Relaxed structures: C2/c Y2SiO5(10-1) on P-6m2 InSe(0001)

1 cell of Y2SiO5(10-1) on 6 of InSe(0001), with [010] along [1-100]; the film is strained by +4.0% and −3.3% in the plane and +0.3% along its normal. The learned potential PET-MAD placed the film on the substrate, for up to three pairs of terminations. DFT then relaxed up to 6 Å on each side of the interface, with the rest of the substrate held and the rest of the film rigid, and the same atoms of each slab alone.

The strained slab of C2/c Y2SiO5(10-1) alone (80 O, 16 Si and 32 Y atoms), relaxed in r2SCAN+rVV10:
128
Lattice="0 6.9732 0 -12.0779 0 0 0 0 33.6" pbc="T T F"
O -0.088 0.127 6.92
O -6.127 4.422 6.912
O -3.618 5.543 7.024
O -9.658 5.978 7.023
Y -1.581 5.707 7.591
Y -7.622 5.807 7.594
Si -4.818 4.783 7.78
Si -10.856 6.733 7.785
O -7.203 0.929 7.874
O -1.164 3.612 7.872
O -10.364 1.101 8.628
Y -5.197 1.29 8.564
Y -11.238 3.246 8.565
O -4.327 3.437 8.619
O -11.437 5.588 8.867
O -5.399 5.923 8.867
O -3.029 0.982 9.285
O -9.068 3.56 9.28
Y -8.369 1.378 9.684
Y -2.333 3.165 9.68
O -2.077 5.5 9.825
O -8.117 6.014 9.829
O -6.194 1.271 10.442
O -0.158 3.265 10.442
Si -8.683 4.603 10.476
Si -2.643 6.909 10.476
Y -11.997 5.724 11.044
Y -5.959 5.784 11.042
O -1.363 0.52 11.274
O -7.401 4.012 11.266
O -9.905 4.933 11.459
O -3.866 6.572 11.457
O -8.554 1.522 11.989
O -2.514 3.018 11.983
O -11.021 0.554 12.176
O -4.982 3.977 12.173
Y -6.43 2.232 12.424
Y -0.395 2.305 12.426
O -0.112 4.664 12.942
O -6.148 6.846 12.94
Si -9.752 1.135 13.005
Si -3.712 3.395 13.001
Y -10.062 4.831 13.682
Y -4.016 6.679 13.677
O -4.282 2.044 13.758
O -10.334 2.488 13.761
O -9.319 0.018 14.104
O -3.288 4.507 14.107
O -1.931 0.025 14.412
O -7.978 4.515 14.412
O -6.964 2.046 14.758
O -0.938 2.49 14.758
Y -1.204 4.829 14.839
Y -7.236 6.675 14.834
Si -1.509 1.14 15.516
Si -7.548 3.398 15.513
O -11.149 4.665 15.575
O -5.109 6.84 15.573
Y -4.829 2.227 16.091
Y -10.869 2.303 16.091
O -0.24 0.547 16.328
O -6.28 3.969 16.335
O -2.709 1.557 16.513
O -8.755 3.002 16.507
O -1.425 5.018 17.092
O -7.471 6.465 17.085
O -9.938 0.504 17.275
O -3.9 4.051 17.267
Y -11.386 5.718 17.507
Y -5.351 5.791 17.509
O -5.068 1.177 18.026
O -11.105 3.359 18.024
Si -2.63 4.622 18.088
Si -8.669 6.882 18.085
Y -2.94 1.345 18.766
Y -8.973 3.192 18.76
O -9.238 5.531 18.842
O -3.212 5.974 18.845
O -8.244 1.02 19.19
O -2.198 3.504 19.187
O -0.856 1.028 19.495
O -6.888 3.512 19.495
O -11.92 5.532 19.841
O -5.894 5.977 19.842
Y -6.161 1.342 19.923
Y -0.115 3.188 19.917
Si -6.466 4.626 20.6
Si -0.427 6.885 20.596
O -4.028 1.179 20.658
O -10.065 3.353 20.657
Y -9.785 5.713 21.174
Y -3.748 5.79 21.175
O -11.236 0.483 21.419
O -5.197 4.033 21.411
O -7.658 5.009 21.62
O -1.622 6.496 21.611
O -6.317 1.447 22.139
O -0.277 3.079 22.135
O -8.818 0.525 22.326
O -2.78 4.006 22.324
Y -4.222 2.238 22.559
Y -10.261 2.287 22.556
Si -7.536 1.106 23.12
Si -1.498 3.42 23.115
O -10.021 4.755 23.161
O -3.984 6.744 23.162
O -2.059 2.012 23.767
O -8.097 2.513 23.776
Y -7.841 4.848 23.924
Y -1.801 6.65 23.92
O -7.15 0.059 24.309
O -1.111 4.464 24.307
O -4.775 2.111 24.734
O -10.815 2.415 24.73
O -5.858 4.584 25.015
Y -11.027 4.763 25.037
Y -4.986 6.736 25.041
O -11.896 6.915 25.013
O -2.973 0.124 25.734
O -9.016 4.403 25.738
Si -11.406 1.295 25.837
Si -5.366 3.232 25.841
Y -2.561 2.221 25.992
Y -8.6 2.31 26
O -0.518 2.089 26.578
O -6.555 2.438 26.583
O -10.1 0.945 26.714
O -4.059 3.587 26.714

The interface (48 In, 80 O, 48 Se, 16 Si and 32 Y atoms), relaxed in r2SCAN+rVV10:
224
Lattice="0 6.9732 0 -12.0779 0 0 0 0 67.2" pbc="T T F"
Se -12.073 0.007 7.293
Se -8.047 0.007 7.293
Se -4.021 0.007 7.293
Se -10.06 3.493 7.293
Se -6.034 3.493 7.293
Se -2.008 3.493 7.293
In -12.073 2.331 8.564
In -8.047 2.331 8.564
In -4.021 2.331 8.564
In -10.06 5.817 8.564
In -6.034 5.817 8.564
In -2.008 5.817 8.564
In -8.052 2.324 11.354
In -4.026 2.324 11.354
In 0 2.324 11.354
In -10.065 5.811 11.354
In -6.039 5.811 11.354
In -2.013 5.811 11.354
Se -8.052 0 12.621
Se -4.026 0 12.621
Se 0 0 12.621
Se -10.065 3.487 12.621
Se -6.039 3.487 12.621
Se -2.013 3.487 12.621
Se -10.065 1.162 15.743
Se -6.039 1.162 15.743
Se -2.013 1.162 15.743
Se -8.052 4.649 15.743
Se -4.026 4.649 15.743
Se 0 4.649 15.743
In -8.052 0 17.011
In -4.026 0 17.011
In 0 0 17.011
In -10.065 3.487 17.011
In -6.039 3.487 17.011
In -2.013 3.487 17.011
In -8.052 0 19.799
In -4.026 0 19.799
In 0 0 19.799
In -10.065 3.487 19.799
In -6.039 3.487 19.799
In -2.013 3.487 19.799
Se -10.065 1.162 21.067
Se -6.039 1.162 21.067
Se -2.013 1.162 21.067
Se -8.052 4.649 21.067
Se -4.026 4.649 21.067
Se 0 4.649 21.067
Se -8.052 0 24.189
Se -4.026 0 24.189
Se 0 0 24.189
Se -10.065 3.487 24.189
Se -6.039 3.487 24.189
Se -2.013 3.487 24.189
In -8.052 2.324 25.456
In -4.026 2.324 25.456
In 0 2.324 25.456
In -10.065 5.811 25.456
In -6.039 5.811 25.456
In -2.013 5.811 25.456
In -8.052 2.324 28.244
In -4.026 2.324 28.244
In 0 2.324 28.244
In -10.065 5.811 28.244
In -6.039 5.811 28.244
In -2.013 5.811 28.244
Se -8.052 0 29.512
Se -4.026 0 29.512
Se 0 0 29.512
Se -10.065 3.487 29.512
Se -6.039 3.487 29.512
Se -2.013 3.487 29.512
Se -10.065 1.162 32.634
Se -6.039 1.162 32.634
Se -2.013 1.162 32.634
Se -8.052 4.649 32.634
Se -4.026 4.649 32.634
Se 0 4.649 32.634
In -8.052 0.016 33.929
In -10.066 3.484 33.869
In -6.038 3.483 33.892
In -2.012 3.496 33.927
In -12.071 6.97 33.892
In -4.032 6.963 33.878
In -10.161 3.45 36.626
In -4.111 6.889 36.648
In -8.066 0.117 36.744
In -5.961 3.45 36.67
In -2.018 3.57 36.743
In -12.001 6.942 36.676
Se -2.046 1.121 37.782
Se -8.077 4.655 37.767
Se -10.101 1.212 38.017
Se -5.99 1.167 37.993
Se -4.054 4.629 38.035
Se -12.041 4.657 38.005
O -8.085 0.258 40.256
O -2.041 5.448 40.263
O -1.289 2.769 40.554
O -7.334 2.94 40.555
Y -1.757 0.561 40.791
Y -7.795 5.145 40.786
O -11.758 0.563 41.16
Si -7.822 1.516 41.232
Si -1.779 4.189 41.237
O -5.718 5.141 41.158
Y -11.264 2.668 41.738
Y -5.228 3.036 41.736
O -9.155 1.868 42.117
O -3.117 3.832 42.114
O -6.536 1.221 42.215
O -0.498 4.48 42.226
O -3.869 0.968 42.425
O -9.91 4.736 42.426
O -1.578 0.012 42.929
O -7.617 5.689 42.926
Y -5.545 6.304 42.993
Y -11.583 6.374 42.996
Si -2.896 0.524 43.668
O -11.389 1.797 43.679
O -5.351 3.908 43.676
Si -8.935 5.179 43.667
Y -9.232 1.83 44.373
Y -3.194 3.871 44.369
O -3.594 6.225 44.439
O -9.63 6.451 44.44
O -2.58 1.707 44.72
O -8.621 3.996 44.72
O -7.174 1.649 45.173
O -1.148 4.059 45.182
Y -6.462 3.821 45.55
O -6.171 6.117 45.471
O -0.124 6.559 45.472
Y -0.423 1.886 45.554
Si -6.729 0.497 46.223
Si -0.691 5.211 46.227
O -10.331 1.764 46.285
O -4.29 3.938 46.284
Y -4.01 6.298 46.801
Y -10.05 6.375 46.802
O -5.461 1.068 47.046
O -11.5 4.618 47.038
O -7.936 0.1 47.217
O -1.89 5.628 47.224
O -0.606 2.116 47.803
O -6.653 3.564 47.796
O -3.081 1.15 47.978
O -9.12 4.575 47.986
Y -10.568 2.817 48.218
Y -4.532 2.89 48.22
O -10.286 0.458 48.734
O -4.25 5.249 48.736
Si -1.812 1.721 48.799
Si -7.85 3.98 48.795
Y -8.154 0.291 49.471
Y -2.122 5.417 49.476
O -8.42 2.63 49.553
O -2.394 3.073 49.555
O -1.379 0.603 49.898
O -7.426 5.092 49.901
O -6.069 0.611 50.206
O -0.038 5.1 50.206
Y -11.374 0.287 50.628
O -11.102 2.631 50.552
O -5.075 3.075 50.552
Y -5.342 5.414 50.633
Si -5.647 1.725 51.31
Si -11.686 3.983 51.307
O -9.246 0.452 51.367
O -3.209 5.25 51.369
Y -8.967 2.812 51.885
Y -2.929 2.888 51.885
O -4.378 1.132 52.121
O -10.417 4.554 52.129
O -6.846 2.142 52.307
O -0.814 3.587 52.301
O -11.609 0.077 52.879
O -5.562 5.603 52.886
O -1.998 1.089 53.069
O -8.038 4.636 53.061
Y -3.446 6.303 53.301
Y -9.489 6.377 53.303
O -9.206 1.762 53.82
O -3.165 3.944 53.818
Si -0.729 0.494 53.879
Si -6.768 5.207 53.882
Y -7.078 1.93 54.56
Y -1.033 3.778 54.554
O -1.298 6.116 54.636
O -7.35 6.559 54.639
O -0.288 1.627 54.944
O -6.339 4.076 54.955
O -4.925 1.723 55.417
O -10.965 3.981 55.425
O -3.867 6.249 55.645
O -9.912 6.432 55.649
Y -10.318 1.818 55.76
Y -4.277 3.885 55.751
Si -4.58 0.524 56.438
O -8.17 1.775 56.437
O -2.13 3.929 56.432
Si -10.622 5.182 56.443
Y -7.951 6.311 57.093
Y -1.914 6.365 57.095
O -11.91 5.763 57.189
O -5.869 6.915 57.181
O -3.61 0.962 57.683
O -9.649 4.746 57.686
O -0.944 1.28 57.947
O -10.405 1.898 58.011
O -4.367 3.805 58.001
O -6.985 4.424 57.954
Y -8.279 2.608 58.389
Y -2.243 3.095 58.384
O -7.784 0.504 58.93
Si -11.73 1.579 58.929
Si -5.687 4.125 58.927
O -1.752 5.201 58.932
Y -5.712 0.462 59.302
Y -11.758 5.24 59.308
O -6.14 2.671 59.579
O -0.11 3.032 59.578
O -11.465 0.321 59.898
O -5.415 5.383 59.893

The strained slab of C2/c Y2SiO5(10-1) alone (80 O, 16 Si and 32 Y atoms), relaxed in r2SCAN+rVV10:
128
Lattice="0 6.9732 0 -12.0779 0 0 0 0 33.6" pbc="T T F"
O -8.091 0.313 6.968
O -2.048 5.393 6.967
O -1.336 2.686 7.276
O -7.378 3.02 7.275
Y -1.758 0.473 7.539
Y -7.799 5.232 7.538
O -11.769 0.509 7.929
Si -7.837 1.575 7.935
Si -1.796 4.131 7.935
O -5.731 5.198 7.926
Y -11.288 2.611 8.482
Y -5.25 3.095 8.478
O -3.126 3.814 8.846
O -6.546 1.278 8.918
O -9.164 1.892 8.851
O -0.508 4.426 8.922
O -3.882 0.964 9.173
O -9.923 4.742 9.175
O -7.647 5.743 9.663
O -1.608 6.931 9.664
Y -11.61 6.32 9.764
Y -5.572 6.359 9.761
Si -2.905 0.523 10.409
O -11.397 1.767 10.428
O -5.358 3.94 10.424
Si -8.944 5.182 10.41
Y -9.237 1.82 11.107
Y -3.199 3.883 11.102
O -3.611 6.241 11.199
O -9.647 6.438 11.2
O -2.565 1.717 11.439
O -8.607 3.989 11.443
O -7.174 1.639 11.907
O -1.147 4.07 11.915
O -6.181 6.116 12.219
O -0.134 6.561 12.222
Y -0.424 1.89 12.304
Y -6.463 3.819 12.299
Si -6.734 0.497 12.972
O -10.335 1.764 13.034
O -4.295 3.939 13.032
Si -0.695 5.212 12.975
Y -4.015 6.299 13.55
Y -10.055 6.376 13.55
O -5.466 1.068 13.794
O -11.505 4.619 13.787
O -7.941 0.101 13.966
O -1.895 5.629 13.972
O -6.658 3.565 14.544
O -0.611 2.117 14.551
O -3.086 1.151 14.726
O -9.125 4.576 14.735
Y -10.573 2.817 14.966
Y -4.537 2.89 14.969
O -10.291 0.458 15.483
Si -1.816 1.721 15.547
Si -7.855 3.981 15.544
O -4.254 5.249 15.485
Y -8.159 0.292 16.22
Y -2.126 5.417 16.225
O -8.425 2.63 16.301
O -2.399 3.073 16.304
O -1.384 0.603 16.646
O -7.43 5.093 16.649
O -6.074 0.611 16.954
O -0.043 5.101 16.954
O -11.106 2.631 17.3
O -5.08 3.076 17.301
Y -11.379 0.287 17.376
Y -5.347 5.414 17.382
O -9.251 0.452 18.116
Si -5.652 1.725 18.059
Si -11.691 3.984 18.055
O -3.214 5.251 18.117
Y -8.972 2.812 18.633
Y -2.934 2.889 18.634
O -4.383 1.132 18.87
O -10.422 4.555 18.878
O -0.819 3.588 19.049
O -6.851 2.142 19.055
O -11.614 0.078 19.628
O -5.567 5.604 19.634
O -2.003 1.089 19.818
O -8.043 4.637 19.81
Y -3.451 6.304 20.049
Y -9.494 6.377 20.052
Si -0.734 0.494 20.627
O -9.211 1.763 20.568
O -3.17 3.945 20.566
Si -6.773 5.208 20.631
Y -7.083 1.931 21.308
Y -1.038 3.778 21.303
O -1.303 6.117 21.384
O -7.355 6.56 21.387
O -0.293 1.628 21.693
O -6.344 4.077 21.704
O -4.93 1.724 22.165
O -10.97 3.981 22.173
O -3.872 6.25 22.394
O -9.917 6.432 22.397
Y -10.323 1.819 22.509
Y -4.282 3.886 22.5
Si -4.585 0.525 23.186
O -8.175 1.776 23.186
O -2.135 3.93 23.181
Si -10.627 5.183 23.191
Y -7.956 6.311 23.842
Y -1.919 6.366 23.843
O -11.915 5.764 23.937
O -5.873 6.915 23.93
O -3.615 0.963 24.431
O -9.654 4.747 24.435
O -0.949 1.281 24.695
O -4.372 3.806 24.75
O -6.99 4.425 24.703
O -10.41 1.898 24.759
Y -8.284 2.608 25.138
Y -2.248 3.096 25.132
O -7.789 0.504 25.679
Si -11.735 1.58 25.677
Si -5.692 4.125 25.675
O -1.756 5.202 25.681
Y -5.717 0.462 26.051
Y -11.763 5.24 26.056
O -6.144 2.672 26.327
O -0.115 3.032 26.326
O -11.469 0.321 26.647
O -5.42 5.383 26.642
